Relaxed structures from a DFT study of Be on Ru's site at the coherent twin boundary on (111) in Ru (Fm-3m)

They can include metastable forms and reference structures, such as a clean host or a free molecule. Learned potentials proposed many of the starting structures, and made any amorphous part.

A guest at one site (BeRu191), relaxed in r2SCAN:
192
Lattice="8.0305 -4.6364 0 0 9.2729 0 0 0 34.8831" pbc="T T T"
Ru 4.015 -2.318 0.041
Ru 6.691 -2.316 0.041
Be 0 0 0.041
Ru 2.68 0 0.041
Ru 5.354 0 0.041
Ru 1.34 2.321 0.041
Ru 4.015 2.318 0.041
Ru 6.691 2.316 0.041
Ru 0 4.636 0.041
Ru 2.677 4.636 0.041
Ru 5.351 4.636 0.041
Ru 1.34 6.952 0.041
Ru 5.362 -3.096 2.222
Ru 1.338 -0.772 2.223
Ru 4.013 -0.773 2.232
Ru 6.693 -0.775 2.232
Ru 0 1.545 2.223
Ru 2.668 1.54 2.222
Ru 5.355 1.548 2.232
Ru 1.337 3.861 2.232
Ru 4.018 3.864 2.232
Ru 6.693 3.864 2.223
Ru 0 6.192 2.222
Ru 2.675 6.184 2.232
Ru 6.697 -3.867 4.394
Ru 2.664 -1.538 4.367
Ru 5.347 -1.542 4.398
Ru 1.333 0.77 4.394
Ru 4.021 0.777 4.398
Ru 6.693 0.765 4.398
Ru 0 3.076 4.367
Ru 2.684 3.094 4.398
Ru 5.367 3.099 4.367
Ru 1.338 5.402 4.398
Ru 4.009 5.414 4.398
Ru 0 7.733 4.394
Ru 4.019 -2.32 6.622
Ru 6.689 -2.319 6.618
Ru 0 0 6.624
Ru 2.677 0.003 6.618
Ru 5.354 0 6.611
Ru 1.341 2.317 6.618
Ru 4.012 2.316 6.622
Ru 6.694 2.316 6.618
Ru 0 4.641 6.622
Ru 2.677 4.636 6.611
Ru 5.353 4.639 6.618
Ru 1.336 6.953 6.618
Ru 5.353 -3.091 8.755
Ru 1.339 -0.773 8.759
Ru 4.016 -0.773 8.757
Ru 6.692 -0.772 8.757
Ru 0 1.546 8.759
Ru 2.677 1.546 8.755
Ru 5.353 1.545 8.757
Ru 1.338 3.864 8.757
Ru 4.015 3.864 8.757
Ru 6.692 3.864 8.759
Ru 0 6.181 8.755
Ru 2.677 6.182 8.757
Ru 4.015 -2.318 10.896
Ru 6.692 -2.318 10.895
Ru 0 0 10.896
Ru 2.677 0 10.895
Ru 5.354 0 10.895
Ru 1.339 2.319 10.895
Ru 4.016 2.319 10.896
Ru 6.692 2.318 10.895
Ru 0 4.636 10.896
Ru 2.677 4.636 10.895
Ru 5.353 4.636 10.895
Ru 1.339 6.954 10.895
Ru 6.692 -3.864 13.123
Ru 2.677 -1.545 13.123
Ru 5.353 -1.546 13.123
Ru 1.339 0.773 13.123
Ru 4.016 0.773 13.123
Ru 6.692 0.772 13.123
Ru 0 3.091 13.123
Ru 2.677 3.091 13.123
Ru 5.354 3.091 13.123
Ru 1.338 5.409 13.123
Ru 4.015 5.41 13.123
Ru 0 7.727 13.123
Ru 5.354 -3.091 15.289
Ru 1.338 -0.773 15.29
Ru 4.015 -0.773 15.29
Ru 6.692 -0.773 15.29
Ru 0 1.545 15.29
Ru 2.677 1.546 15.289
Ru 5.354 1.546 15.29
Ru 1.338 3.864 15.29
Ru 4.015 3.864 15.29
Ru 6.692 3.864 15.29
Ru 0 6.182 15.289
Ru 2.677 6.182 15.29
Ru 4.015 -2.318 17.482
Ru 6.692 -2.318 17.482
Ru 0 0 17.482
Ru 2.677 0 17.482
Ru 5.354 0 17.482
Ru 1.338 2.318 17.482
Ru 4.015 2.318 17.482
Ru 6.692 2.318 17.482
Ru 0 4.636 17.482
Ru 2.677 4.636 17.482
Ru 5.354 4.636 17.482
Ru 1.338 6.955 17.482
Ru 6.692 -3.864 19.675
Ru 2.677 -1.546 19.675
Ru 5.354 -1.546 19.675
Ru 1.338 0.773 19.675
Ru 4.015 0.773 19.675
Ru 6.692 0.773 19.675
Ru 0 3.091 19.675
Ru 2.677 3.091 19.675
Ru 5.354 3.091 19.675
Ru 1.338 5.409 19.675
Ru 4.015 5.409 19.675
Ru 0 7.728 19.675
Ru 5.354 -3.091 21.842
Ru 1.339 -0.773 21.841
Ru 4.016 -0.773 21.842
Ru 6.692 -0.772 21.842
Ru 0 1.546 21.841
Ru 2.677 1.545 21.842
Ru 5.353 1.546 21.842
Ru 1.338 3.864 21.842
Ru 4.015 3.863 21.842
Ru 6.692 3.864 21.841
Ru 0 6.182 21.842
Ru 2.677 6.182 21.842
Ru 4.016 -2.319 24.069
Ru 6.692 -2.318 24.07
Ru 0 0 24.069
Ru 2.677 0 24.07
Ru 5.354 0 24.07
Ru 1.339 2.319 24.07
Ru 4.015 2.318 24.069
Ru 6.692 2.318 24.07
Ru 0 4.637 24.069
Ru 2.677 4.636 24.07
Ru 5.353 4.637 24.07
Ru 1.339 6.954 24.07
Ru 6.692 -3.864 26.206
Ru 2.677 -1.546 26.21
Ru 5.353 -1.545 26.207
Ru 1.339 0.773 26.206
Ru 4.016 0.773 26.207
Ru 6.692 0.772 26.207
Ru 0 3.091 26.21
Ru 2.677 3.091 26.207
Ru 5.353 3.091 26.21
Ru 1.338 5.409 26.207
Ru 4.015 5.409 26.207
Ru 0 7.727 26.206
Ru 4.012 -2.316 28.342
Ru 6.694 -2.316 28.346
Ru 0 0 28.341
Ru 2.677 -0.003 28.346
Ru 1.336 2.32 28.346
Ru 4.019 2.32 28.342
Ru 6.689 2.319 28.346
Ru 0 4.632 28.342
Ru 5.353 4.634 28.346
Ru 1.341 6.956 28.346
Ru 5.354 0 28.353
Ru 2.677 4.636 28.353
Ru 5.367 -3.099 30.598
Ru 1.333 -0.77 30.57
Ru 4.021 -0.777 30.567
Ru 6.693 -0.765 30.567
Ru 0 1.539 30.57
Ru 2.664 1.538 30.598
Ru 5.347 1.542 30.567
Ru 1.338 3.871 30.567
Ru 4.009 3.859 30.567
Ru 6.697 3.867 30.57
Ru 0 6.197 30.598
Ru 2.684 6.179 30.567
Ru 6.693 -3.864 32.742
Ru 2.668 -1.54 32.743
Ru 5.355 -1.548 32.733
Ru 1.338 0.772 32.742
Ru 4.013 0.773 32.733
Ru 6.693 0.775 32.733
Ru 0 3.081 32.743
Ru 2.675 3.089 32.733
Ru 5.362 3.096 32.743
Ru 1.337 5.412 32.733
Ru 4.018 5.409 32.733
Ru 0 7.728 32.742
